Relaxed structures: P63/mmc Mg(10-10) on P63mc AlN(10-10)

5 cells of Mg(10-10) on 5 of AlN(10-10), with [2-423] along [2-423]; the film is strained by −2.8% and −3.6% in the plane and +2.1% along its normal. The learned potential PET-MAD placed the film on the substrate, for up to three pairs of terminations. DFT then relaxed up to 6 Å on each side of the interface, with the rest of the substrate held and the rest of the film rigid, and the same atoms of each slab alone.

The interface (Al70Mg50N70), relaxed in r2SCAN+rVV10:
190
Lattice="-6.2031 4.9718 0 -3.1016 -9.9436 0 0 0 44.8" pbc="T T F"
N -6.205 -6.856 6.787
N -3.103 -6.856 6.787
N -6.205 -1.884 6.787
N -3.103 -1.884 6.787
N -6.205 3.088 6.787
Al -6.206 -5.106 6.984
Al -3.104 -5.106 6.984
Al -6.206 -0.134 6.984
Al -3.104 -0.134 6.984
Al -6.206 4.838 6.984
Al -4.653 -7.439 7.554
N -7.757 -4.367 7.617
N -4.655 -4.367 7.617
N -1.553 -4.367 7.617
Al -7.755 -2.468 7.554
Al -4.653 -2.468 7.554
Al -1.552 -2.468 7.554
N -4.655 0.605 7.617
N -1.553 0.605 7.617
Al -4.653 2.504 7.554
N -4.654 -6.879 9.427
N -7.755 -1.907 9.427
N -4.654 -1.907 9.427
N -1.552 -1.907 9.427
N -4.654 3.065 9.427
Al -7.755 -4.994 9.463
Al -4.654 -4.994 9.463
Al -7.755 -0.022 9.463
Al -4.654 -0.022 9.463
Al -1.552 -0.023 9.463
N -3.103 -9.357 10.313
Al -6.204 -7.454 10.309
Al -3.103 -7.454 10.309
N -6.205 -4.386 10.313
N -3.103 -4.386 10.313
Al -6.204 -2.482 10.309
Al -3.103 -2.482 10.309
N -6.205 0.586 10.313
N -3.103 0.586 10.313
Al -6.204 2.49 10.309
N -6.203 -6.878 12.108
N -3.102 -6.878 12.108
Al -6.203 -4.98 12.108
Al -3.102 -4.98 12.108
N -6.203 -1.906 12.108
N -3.102 -1.906 12.108
Al -6.203 -0.008 12.108
Al -3.102 -0.008 12.108
N -6.203 3.066 12.108
Al -6.203 4.963 12.108
Al -4.652 -7.466 13.003
N -7.754 -4.392 13.003
N -4.652 -4.392 13.003
N -1.551 -4.392 13.003
Al -7.754 -2.494 13.003
Al -4.652 -2.494 13.003
Al -1.551 -2.494 13.003
N -4.652 0.58 13.003
N -1.551 0.58 13.003
Al -4.652 2.478 13.003
N -4.652 -6.878 14.794
Al -7.754 -4.98 14.794
Al -4.652 -4.98 14.794
N -7.754 -1.906 14.794
N -4.652 -1.906 14.794
N -1.551 -1.906 14.794
Al -7.754 -0.008 14.794
Al -4.652 -0.008 14.794
Al -1.551 -0.008 14.794
N -4.652 3.066 14.794
N -3.102 -9.364 15.689
Al -3.102 -7.466 15.689
N -6.203 -4.392 15.689
N -3.102 -4.392 15.689
Al -6.203 -2.494 15.689
Al -3.102 -2.494 15.689
N -6.203 0.58 15.689
N -3.102 0.58 15.689
Al -6.203 2.478 15.689
Al -3.102 2.478 15.689
N -6.203 -6.878 17.48
N -3.102 -6.878 17.48
Al -6.203 -4.98 17.48
Al -3.102 -4.98 17.48
N -6.203 -1.906 17.48
N -3.102 -1.906 17.48
Al -6.203 -0.008 17.48
Al -3.102 -0.008 17.48
N -6.203 3.066 17.48
Al -6.203 4.963 17.48
Al -4.652 -7.466 18.375
N -7.754 -4.392 18.375
N -4.652 -4.392 18.375
N -1.551 -4.392 18.375
Al -7.754 -2.494 18.375
Al -4.652 -2.494 18.375
Al -1.551 -2.494 18.375
N -4.652 0.58 18.375
N -1.551 0.58 18.375
Al -4.652 2.478 18.375
N -4.65 -6.876 20.171
Al -7.755 -4.976 20.169
Al -4.652 -4.977 20.169
Al -1.553 -4.977 20.166
N -7.757 -1.904 20.171
N -4.65 -1.904 20.169
N -1.552 -1.904 20.171
Al -4.653 -0.004 20.168
Al -1.548 -0.005 20.166
N -4.655 3.068 20.17
N -6.208 0.585 21.045
N -3.098 0.581 21.046
N -3.102 -9.361 21.058
Al -3.103 -7.468 21.067
N -6.204 -4.389 21.05
N -3.101 -4.391 21.057
Al -6.202 -2.499 21.051
Al -3.1 -2.498 21.063
Al -6.206 2.476 21.061
Al -3.103 2.474 21.053
N -6.199 -1.889 22.849
Al -6.21 0.008 22.848
Al -3.105 -9.93 22.869
N -6.207 -6.853 22.851
N -3.104 -6.86 22.884
Al -6.205 -4.96 22.86
Al -3.1 -4.962 22.867
N -3.098 -1.892 22.873
Al -3.094 0.006 22.85
N -6.21 3.088 22.87
N -4.652 0.613 23.649
Al -4.668 -7.482 23.729
N -7.755 -4.362 23.701
N -4.654 -4.374 23.698
N -1.548 -4.378 23.715
Al -7.743 -2.51 23.719
Al -4.654 -2.522 23.729
Al -1.549 -2.52 23.746
N -1.555 0.609 23.708
Al -4.653 2.464 23.717
Mg -4.652 0.175 25.606
Mg -4.616 -4.822 25.696
Mg -1.552 -4.789 25.737
Mg -7.789 -4.711 25.717
Mg -1.557 0.247 25.728
Mg -6.286 -7.196 26.507
Mg -6.129 -2.267 26.484
Mg -3.115 -2.278 26.717
Mg -6.189 2.766 26.66
Mg -3.09 -7.214 27.008
Mg -6.156 -4.658 28.532
Mg -4.595 0.331 28.613
Mg -1.651 -0.627 28.846
Mg -1.34 -3.697 28.886
Mg -5.385 -7.646 29.183
Mg -6.916 -1.645 29.161
Mg -5.159 3.151 29.828
Mg -3.431 -5.558 29.921
Mg -8.87 -3.737 29.943
Mg -4.046 -2.497 29.853
Mg -5.841 -6.138 31.743
Mg -6.462 -3.154 31.743
Mg -1.499 -2.16 31.743
Mg -7.082 -0.171 31.743
Mg -2.119 0.823 31.743
Mg -3.05 -7.134 32.731
Mg -8.633 -5.145 32.731
Mg -3.67 -4.151 32.731
Mg -4.291 -1.168 32.731
Mg -4.911 1.815 32.731
Mg -5.528 -7.628 34.541
Mg -6.149 -4.645 34.541
Mg -1.186 -3.651 34.541
Mg -6.769 -1.662 34.541
Mg -1.807 -0.668 34.541
Mg -2.739 -8.623 35.505
Mg -3.36 -5.64 35.505
Mg -3.98 -2.657 35.505
Mg -4.6 0.326 35.505
Mg -5.22 3.309 35.505
Mg -5.838 -6.142 37.364
Mg -6.458 -3.159 37.364
Mg -1.496 -2.164 37.364
Mg -7.078 -0.175 37.364
Mg -2.116 0.819 37.364
Mg -3.046 -7.136 38.267
Mg -8.629 -5.147 38.267
Mg -3.667 -4.152 38.267
Mg -4.287 -1.169 38.267
Mg -4.907 1.814 38.267

The strained slab of P63/mmc Mg(10-10) alone (Mg50), relaxed in r2SCAN+rVV10:
50
Lattice="-6.2031 4.9718 0 -3.1016 -9.9436 0 0 0 25.6" pbc="T T F"
Mg -5.858 -6.118 6.636
Mg -6.479 -3.135 6.636
Mg -1.516 -2.14 6.636
Mg -7.099 -0.152 6.636
Mg -2.137 0.843 6.636
Mg -3.067 -7.112 7.568
Mg -8.65 -5.124 7.568
Mg -3.687 -4.129 7.568
Mg -4.308 -1.146 7.568
Mg -4.928 1.837 7.568
Mg -5.549 -7.609 9.468
Mg -6.169 -4.626 9.468
Mg -1.206 -3.631 9.468
Mg -6.789 -1.643 9.468
Mg -1.827 -0.648 9.468
Mg -2.757 -8.604 10.474
Mg -3.378 -5.621 10.474
Mg -3.998 -2.638 10.474
Mg -4.618 0.346 10.474
Mg -5.239 3.329 10.474
Mg -5.86 -6.116 12.305
Mg -6.48 -3.133 12.305
Mg -1.517 -2.139 12.305
Mg -7.1 -0.15 12.305
Mg -2.138 0.844 12.305
Mg -3.068 -7.113 13.293
Mg -8.651 -5.124 13.293
Mg -3.689 -4.13 13.293
Mg -4.309 -1.147 13.293
Mg -4.929 1.837 13.293
Mg -5.547 -7.607 15.103
Mg -6.167 -4.624 15.103
Mg -1.205 -3.629 15.103
Mg -6.788 -1.641 15.103
Mg -1.825 -0.646 15.103
Mg -2.758 -8.602 16.067
Mg -3.378 -5.619 16.067
Mg -3.998 -2.636 16.067
Mg -4.619 0.347 16.067
Mg -5.239 3.33 16.067
Mg -5.856 -6.12 17.927
Mg -6.476 -3.137 17.927
Mg -1.514 -2.143 17.927
Mg -7.097 -0.154 17.927
Mg -2.134 0.84 17.927
Mg -3.065 -7.114 18.829
Mg -8.648 -5.126 18.829
Mg -3.685 -4.131 18.829
Mg -4.305 -1.148 18.829
Mg -4.926 1.835 18.829
